Relaxed surfaces of Zn2TeI3 (P21/c)

Miller indices refer to the conventional cell with roughly a = 7.8 Å, b = 10.2 Å, c = 13.0 Å, beta = 124.0°. A slab's termination, or an adsorbate's site, needn't be the most stable one. Unless it was free, the lattice is the bulk crystal's, which may come from another functional.

A (10-2) slab (24 I, 8 Te and 16 Zn atoms), relaxed in r2SCAN+rVV10:
48
Lattice="9.8228 0 0 0 13.4992 0 0 0 25.4689" pbc="T T F"
I 3.169 5.386 7.616
I 1.742 12.136 7.616
I 7.322 4.589 7.806
I 7.412 11.339 7.806
I 4.927 0.983 7.986
I 9.807 7.733 7.986
Zn 5.258 5.737 9.017
Zn 9.476 12.487 9.017
Te 0.992 3.115 9.075
Te 3.919 9.864 9.075
Zn 6.808 2.393 9.151
Zn 7.926 9.142 9.151
Zn 3.225 1.904 9.758
Zn 1.687 8.654 9.758
Te 8.935 1.292 10.227
Te 5.799 8.042 10.227
I 5.014 3.578 10.957
I 9.72 10.328 10.957
Zn 0.881 4.635 11.207
Zn 4.031 11.385 11.207
I 2.543 0.035 11.476
I 2.368 6.784 11.476
I 8.329 5.601 11.92
I 6.405 12.351 11.92
I 1.494 3.428 13.549
I 3.417 10.178 13.549
I 7.455 2.246 13.993
I 7.279 8.995 13.993
Zn 8.942 4.395 14.262
Zn 5.792 11.144 14.262
I 4.808 5.452 14.512
I 0.103 12.201 14.512
Te 4.023 0.988 15.242
Te 0.888 7.738 15.242
Zn 8.136 0.376 15.711
Zn 6.598 7.125 15.711
Zn 3.015 6.637 16.318
Zn 1.897 13.387 16.318
Te 8.831 5.915 16.394
Te 5.904 12.665 16.394
Zn 4.565 3.293 16.452
Zn 0.347 10.042 16.452
I 0.016 1.297 17.483
I 4.895 8.047 17.483
I 2.5 4.441 17.663
I 2.411 11.19 17.663
I 6.654 3.644 17.853
I 8.081 10.393 17.853

A (10-3) slab (36 I, 12 Te and 24 Zn atoms), relaxed in r2SCAN+rVV10 with the first 38 atoms held:
72
Lattice="9.8228 0 0 0 19.0797 0 0 0 30.6494" pbc="T T F"
I 7.321 7.941 11.679
I 2.501 17.505 12.161
Zn 3.186 12.475 12.316
Te 8.852 12.023 12.645
Zn 0.876 15.541 12.733
I 4.925 14.375 12.95
I 8.331 16.673 13.044
I 3.42 2.417 13.066
I 0.014 4.714 13.16
Zn 5.787 3.548 13.377
Te 3.94 7.067 13.465
Zn 8.097 6.615 13.794
I 7.413 1.584 13.949
I 2.41 11.149 14.431
Zn 1.726 6.119 14.585
Te 5.882 5.667 14.915
Zn 4.036 9.185 15.002
I 9.809 8.019 15.22
I 6.403 10.316 15.314
I 1.492 15.14 15.336
I 4.897 17.437 15.429
Zn 8.947 16.271 15.647
Te 0.971 0.71 15.735
Zn 6.637 0.258 16.064
I 7.321 14.307 16.219
I 2.501 4.792 16.7
Zn 3.186 18.842 16.855
Te 8.852 18.39 17.184
Zn 0.876 2.828 17.272
I 4.925 1.662 17.49
I 8.331 3.96 17.583
I 3.42 8.783 17.605
I 0.014 11.081 17.699
Zn 5.787 9.915 17.917
Te 3.94 13.433 18.005
Zn 8.097 12.981 18.334
I 7.413 7.951 18.488
I 2.41 17.515 18.97
I 7.338 1.537 7.145
I 0.024 17.248 8.511
Te 3.967 0.383 8.898
Zn 8.09 0.1 9.036
I 3.202 14.932 9.081
I 7.281 14.37 9.485
Zn 1.663 18.663 9.974
Zn 5.217 15.773 10.37
Te 5.936 18.317 10.55
I 9.804 1.478 10.652
Zn 4.448 2.108 10.701
I 6.284 3.907 10.75
I 4.811 11.007 10.843
I 1.657 8.597 11.145
Te 1.01 13.44 11.141
Zn 6.674 12.735 11.404
Zn 9.33 9.59 11.929
Zn 4.419 15.866 18.72
Zn 1.763 12.721 19.245
Te 5.922 12.016 19.508
I 6.568 16.859 19.504
I 9.723 14.449 19.806
I 1.373 2.469 19.9
Zn 9.359 4.268 19.949
I 4.892 4.898 19.997
Te 1.025 7.139 20.099
Zn 0.306 9.683 20.28
Zn 6.574 6.793 20.675
I 2.369 11.087 21.164
Zn 3.179 6.277 21.613
I 8.113 10.524 21.568
Te 8.878 5.994 21.751
I 4.935 8.208 22.138
I 2.427 4.84 23.504

A (10-4) slab (48 I, 16 Te and 32 Zn atoms), relaxed in r2SCAN+rVV10:
96
Lattice="9.8228 0 0 0 25.8479 0 0 0 26.0049" pbc="T T F"
I 2.351 8.988 6.967
I 2.56 21.912 6.967
Te 4.092 5.108 7.444
Te 0.82 18.032 7.444
I 0.016 2.711 7.455
I 4.895 15.635 7.455
I 3.188 0.569 8.084
I 1.723 13.493 8.084
Zn 3.899 7.613 8.354
Zn 1.012 20.537 8.354
Zn 1.78 4.427 8.505
I 6.331 8.718 8.546
Zn 3.131 17.351 8.505
I 8.403 21.642 8.546
I 7.467 12.905 8.572
I 7.267 25.829 8.572
Zn 8.182 4.286 8.672
Zn 6.552 17.209 8.672
I 9.737 6.329 8.811
I 4.997 19.253 8.811
Zn 5.223 1.49 9.277
Zn 9.511 14.414 9.277
Te 5.729 4.083 9.465
Te 9.005 17.007 9.465
Te 3.94 12.252 10.355
Te 0.971 25.176 10.355
I 9.813 9.869 10.49
I 4.921 22.793 10.49
Zn 7.954 11.679 10.832
Zn 6.78 24.603 10.832
I 2.37 3.653 10.958
I 3.315 7.644 11.03
I 2.541 16.577 10.958
I 1.596 20.568 11.03
Zn 5.688 8.772 11.114
Zn 9.047 21.696 11.114
Zn 0.871 1.622 11.552
Zn 1.73 11.483 11.569
Zn 4.041 14.546 11.552
Zn 3.181 24.407 11.569
I 8.351 2.906 11.735
I 6.383 15.83 11.735
I 4.976 0.608 11.931
I 9.758 13.532 11.931
I 7.331 6.944 12.067
I 7.404 19.868 12.067
Te 5.817 11.146 12.213
Te 8.917 24.07 12.213
Te 0.906 6.431 13.792
Te 4.006 19.355 13.792
I 2.419 10.634 13.938
I 2.492 23.558 13.938
I 4.847 4.045 14.074
I 0.064 16.969 14.074
I 1.472 1.747 14.27
I 3.439 14.671 14.27
Zn 6.642 6.095 14.435
Zn 8.093 19.019 14.435
Zn 8.952 3.031 14.453
Zn 5.782 15.955 14.453
Zn 0.776 8.805 14.891
Zn 4.135 21.729 14.891
I 7.453 1 15.047
I 8.226 9.933 14.975
I 7.281 13.924 15.047
I 6.508 22.857 14.975
Zn 3.043 5.899 15.173
Zn 1.869 18.823 15.173
I 4.902 7.708 15.515
I 0.01 20.632 15.515
Te 8.852 5.325 15.65
Te 5.883 18.249 15.65
Te 4.094 0.571 16.54
Te 0.818 13.495 16.54
Zn 4.6 3.164 16.728
Zn 0.311 16.088 16.728
I 4.825 11.249 17.194
I 0.086 24.173 17.194
Zn 1.641 0.368 17.333
Zn 3.27 13.292 17.333
I 2.556 4.673 17.433
I 2.355 17.597 17.433
Zn 8.043 0.227 17.5
I 1.419 8.86 17.459
Zn 6.692 13.151 17.5
I 3.492 21.784 17.459
Zn 8.811 9.965 17.651
Zn 5.923 22.889 17.651
I 6.634 4.085 17.921
I 8.1 17.009 17.921
I 9.806 1.943 18.55
I 4.928 14.867 18.55
Te 9.003 12.469 18.561
Te 5.731 25.393 18.561
I 7.263 8.589 19.038
I 7.472 21.513 19.038

A (10-2) slab (36 I, 12 Te and 24 Zn atoms), relaxed in r2SCAN+rVV10 with the first 28 atoms held:
72
Lattice="9.8228 0 0 0 13.4992 0 0 0 31.8847" pbc="T T F"
I 8.331 5.622 11.913
I 6.403 12.372 11.913
I 1.492 3.408 13.556
I 3.42 10.157 13.556
I 7.321 2.327 14.107
I 7.413 9.077 14.107
Zn 8.947 4.369 14.23
Zn 5.787 11.118 14.23
I 4.897 5.54 14.417
I 0.014 12.29 14.417
Te 3.94 0.903 15.495
Te 0.971 7.653 15.495
Zn 8.097 0.366 15.653
Zn 6.637 7.116 15.653
Zn 3.186 6.383 16.231
Zn 1.726 13.133 16.231
Te 8.852 5.847 16.389
Te 5.882 12.596 16.389
I 9.809 1.21 17.468
I 4.925 7.959 17.468
Zn 4.036 2.381 17.655
Zn 0.876 9.131 17.655
I 2.41 4.423 17.777
I 2.501 11.172 17.777
I 6.403 3.342 18.329
I 8.331 10.091 18.329
I 3.42 1.127 19.972
I 1.492 7.877 19.972
I 3.168 5.407 7.659
I 1.744 12.157 7.659
I 7.321 4.602 7.837
I 7.413 11.352 7.837
I 4.931 0.993 8.013
I 9.803 7.742 8.013
Te 0.992 3.112 9.103
Zn 5.261 5.754 9.056
Te 3.919 9.862 9.103
Zn 9.473 12.504 9.056
Zn 6.811 2.403 9.181
Zn 7.923 9.153 9.181
Zn 3.229 1.908 9.789
Zn 1.682 8.658 9.789
Te 8.935 1.307 10.276
Te 5.799 8.057 10.276
I 5.014 3.589 10.978
I 9.72 10.339 10.978
Zn 0.884 4.645 11.22
Zn 4.027 11.395 11.22
I 2.567 0.056 11.536
I 2.345 6.806 11.536
I 7.478 6.693 20.349
I 7.256 13.443 20.349
Zn 5.796 2.104 20.664
Zn 8.938 8.854 20.664
I 0.102 3.16 20.907
I 4.809 9.91 20.907
Te 4.024 5.442 21.609
Te 0.888 12.192 21.609
Zn 8.141 4.841 22.096
Zn 6.594 11.591 22.096
Zn 1.9 4.347 22.704
Zn 3.012 11.096 22.704
Zn 0.349 0.996 22.829
Te 5.904 3.637 22.782
Zn 4.562 7.745 22.829
Te 8.831 10.387 22.782
I 0.02 5.757 23.872
I 4.892 12.506 23.872
I 2.409 2.148 24.048
I 2.502 8.897 24.048
I 8.079 1.342 24.226
I 6.655 8.092 24.226
